Relaxed crystal structures

Sr2Pb2EuCu3O8 (P4/mmm), relaxed in r2SCAN:
{"group": "P4/mmm", "cell": {"a": 3.816, "c": 15.843}, "sites": [["Sr", "2g", 0, 0, 0.2216], ["Pb", "2h", 0.5, 0.5, 0.3875], ["Eu", "1a", 0, 0, 0], ["Cu", "1b", 0, 0, 0.5], ["Cu", "2h", 0.5, 0.5, 0.1065], ["O", "2g", 0, 0, 0.3838], ["O", "2h", 0.5, 0.5, 0.2517], ["O", "4i", 0, 0.5, 0.0957]]}

Ba2EuCu3O6 (P4/mmm), relaxed in r2SCAN:
{"group": "P4/mmm", "cell": {"a": 3.861, "c": 11.977}, "sites": [["Eu", "1d", 0.5, 0.5, 0.5], ["Ba", "2h", 0.5, 0.5, 0.1937], ["Cu", "1a", 0, 0, 0], ["Cu", "2g", 0, 0, 0.3616], ["O", "2g", 0, 0, 0.1496], ["O", "4i", 0, 0.5, 0.3745]]}

PbCu2Pd4O8 (I4/mmm), relaxed in r2SCAN:
{"group": "I4/mmm", "cell": {"a": 6.648, "c": 9.635}, "sites": [["Pb", "2a", 0, 0, 0], ["Cu", "4c", 0, 0.5, 0], ["Pd", "8f", 0.25, 0.25, 0.25], ["O", "16n", 0, 0.2883, 0.1376]]}

Ag4SrCu2O8 (I4/mmm), relaxed in r2SCAN:
{"group": "I4/mmm", "cell": {"a": 6.891, "c": 9.788}, "sites": [["Sr", "2a", 0, 0, 0], ["Cu", "4c", 0, 0.5, 0], ["Ag", "8f", 0.25, 0.25, 0.25], ["O", "16n", 0, 0.3053, 0.1353]]}

Ag4PbCu2O8 (I4/mmm), relaxed in r2SCAN:
{"group": "I4/mmm", "cell": {"a": 6.667, "c": 10.303}, "sites": [["Pb", "2a", 0, 0, 0], ["Cu", "4c", 0, 0.5, 0], ["Ag", "8f", 0.25, 0.25, 0.25], ["O", "16n", 0, 0.2945, 0.1251]]}

LaCu2Pd4O8 (I4/mmm), relaxed in r2SCAN:
{"group": "I4/mmm", "cell": {"a": 6.766, "c": 9.613}, "sites": [["La", "2a", 0, 0, 0], ["Cu", "4c", 0, 0.5, 0], ["Pd", "8f", 0.25, 0.25, 0.25], ["O", "16n", 0, 0.2982, 0.1402]]}

Cu2Pd4ThO8 (I4/mmm), relaxed in r2SCAN:
{"group": "I4/mmm", "cell": {"a": 6.778, "c": 9.651}, "sites": [["Th", "2a", 0, 0, 0], ["Cu", "4c", 0, 0.5, 0], ["Pd", "8f", 0.25, 0.25, 0.25], ["O", "16n", 0, 0.2916, 0.1386]]}

BiCu2Pd4O8 (I4/mmm), relaxed in r2SCAN:
{"group": "I4/mmm", "cell": {"a": 6.698, "c": 9.652}, "sites": [["Bi", "2a", 0, 0, 0], ["Cu", "4c", 0, 0.5, 0], ["Pd", "8f", 0.25, 0.25, 0.25], ["O", "16n", 0, 0.2913, 0.1388]]}

Ag2BiCu2Pd2O8 (Fmmm), relaxed in r2SCAN:
{"group": "Fmmm", "cell": {"a": 9.639, "b": 9.44, "c": 9.906}, "sites": [["Bi", "4a", 0, 0, 0], ["Cu", "8e", 0.25, 0.25, 0], ["Pd", "8c", 0, 0.25, 0.25], ["Ag", "8d", 0.25, 0, 0.25], ["O", "32p", 0.1407, 0.1541, 0.1332]]}

Ag2PbCu2Pd2O8 (Fmmm), relaxed in r2SCAN:
{"group": "Fmmm", "cell": {"a": 9.574, "b": 9.321, "c": 9.915}, "sites": [["Pb", "4a", 0, 0, 0], ["Cu", "8e", 0.25, 0.25, 0], ["Pd", "8c", 0, 0.25, 0.25], ["Ag", "8d", 0.25, 0, 0.25], ["O", "32p", 0.139, 0.1523, 0.1315]]}

AgPbCu2Pd3O8 (C2/m), relaxed in r2SCAN:
{"group": "C2/m", "cell": {"a": 9.467, "b": 9.376, "c": 6.837, "beta": 134.31}, "sites": [["Pb", "2a", 0, 0, 0], ["Cu", "4e", 0.25, 0.25, 0], ["Pd", "4f", 0.25, 0.25, 0.5], ["Pd", "2c", 0, 0, 0.5], ["Ag", "2d", 0, 0.5, 0.5], ["O", "8j", 0.2679, 0.1522, 0.2597], ["O", "8j", 0.994, 0.1439, 0.2783]]}
